Relaxed structures from a DFT study of I on S's site in free-standing monolayer 2H-MoS2

They can include metastable forms and reference structures, such as a clean host or a free molecule. Learned potentials proposed many of the starting structures, and made any amorphous part.

A slab (IMo36S71, charge -1, net moment 2 μB), relaxed in rev-vdW-DF2:
108
Lattice="19.0201 0 0 -9.5101 16.4719 0 0 0 19" pbc="T T F"
S 9.51 1.825 7.545
S 7.922 4.572 7.541
S 11.098 4.572 7.541
S 6.336 7.32 7.541
S 9.51 7.321 7.536
S 12.684 7.32 7.541
S -4.751 10.068 7.545
S 4.751 10.068 7.546
S 7.924 10.07 7.541
S 11.096 10.07 7.541
S 3.162 1.829 7.589
S 6.336 1.824 7.554
S 12.684 1.825 7.555
S 15.858 1.83 7.591
S -1.581 4.568 7.59
S 1.581 4.569 7.589
S 4.746 4.57 7.559
S 14.274 4.57 7.559
S -3.163 7.319 7.555
S 0 7.303 7.574
S 3.163 7.32 7.555
S -1.582 10.064 7.552
S 1.582 10.064 7.552
S -6.338 12.818 7.555
S -3.17 12.814 7.552
S 0 12.811 7.551
S 3.17 12.815 7.552
S 6.338 12.818 7.556
S 9.51 12.821 7.56
S -7.93 15.564 7.592
S -4.77 15.565 7.574
S -1.588 15.555 7.552
S 1.588 15.555 7.552
S 4.77 15.565 7.575
S 7.93 15.564 7.592
S 0 1.829 7.724
Mo 4.767 2.743 9.133
Mo 7.929 2.744 9.112
Mo 11.091 2.744 9.113
Mo 14.253 2.743 9.134
Mo -3.174 5.501 9.135
Mo 3.174 5.501 9.134
Mo 6.343 5.492 9.112
Mo 9.51 5.49 9.104
Mo 12.677 5.492 9.112
Mo -4.756 8.239 9.113
Mo -1.584 8.243 9.127
Mo 1.584 8.243 9.127
Mo 4.756 8.239 9.113
Mo 7.924 8.236 9.104
Mo 11.096 8.236 9.104
Mo -6.338 10.978 9.113
Mo -3.167 10.982 9.117
Mo 0 10.982 9.119
Mo 3.167 10.982 9.117
Mo 6.337 10.978 9.113
Mo 9.51 10.977 9.112
Mo -7.918 13.717 9.135
Mo -4.748 13.724 9.127
Mo -1.584 13.726 9.119
Mo 1.584 13.726 9.119
Mo 4.748 13.724 9.127
Mo 7.918 13.717 9.135
Mo -3.165 16.467 9.126
Mo 0 16.469 9.117
Mo 3.165 16.467 9.127
Mo 3.169 0 9.164
Mo 15.851 0 9.165
Mo 1.645 2.78 9.185
Mo 17.376 2.78 9.187
Mo 0 5.489 9.164
Mo 9.511 16.403 9.19
S 3.223 1.835 10.734
S 6.358 1.828 10.692
S 9.51 1.83 10.681
S 12.662 1.828 10.693
S 15.797 1.835 10.735
S -1.616 4.62 10.735
S 1.615 4.619 10.734
S 4.771 4.584 10.691
S 7.929 4.578 10.676
S 11.09 4.578 10.676
S 14.249 4.585 10.692
S -3.177 7.337 10.692
S 0 7.338 10.704
S 3.177 7.337 10.692
S 6.344 7.323 10.676
S 9.51 7.32 10.671
S 12.676 7.323 10.676
S -4.755 10.066 10.681
S -1.585 10.073 10.69
S 1.585 10.073 10.69
S 4.755 10.065 10.681
S 7.925 10.06 10.676
S 11.095 10.06 10.676
S -6.329 12.796 10.693
S -3.163 12.807 10.69
S 0 12.811 10.687
S 3.164 12.807 10.69
S 6.329 12.796 10.693
S 9.51 12.792 10.693
S -7.901 15.507 10.736
S -4.739 15.548 10.705
S 4.74 15.548 10.705
S 7.902 15.507 10.736
S -1.578 15.553 10.689
S 1.578 15.553 10.69
I -0.002 1.828 11.464
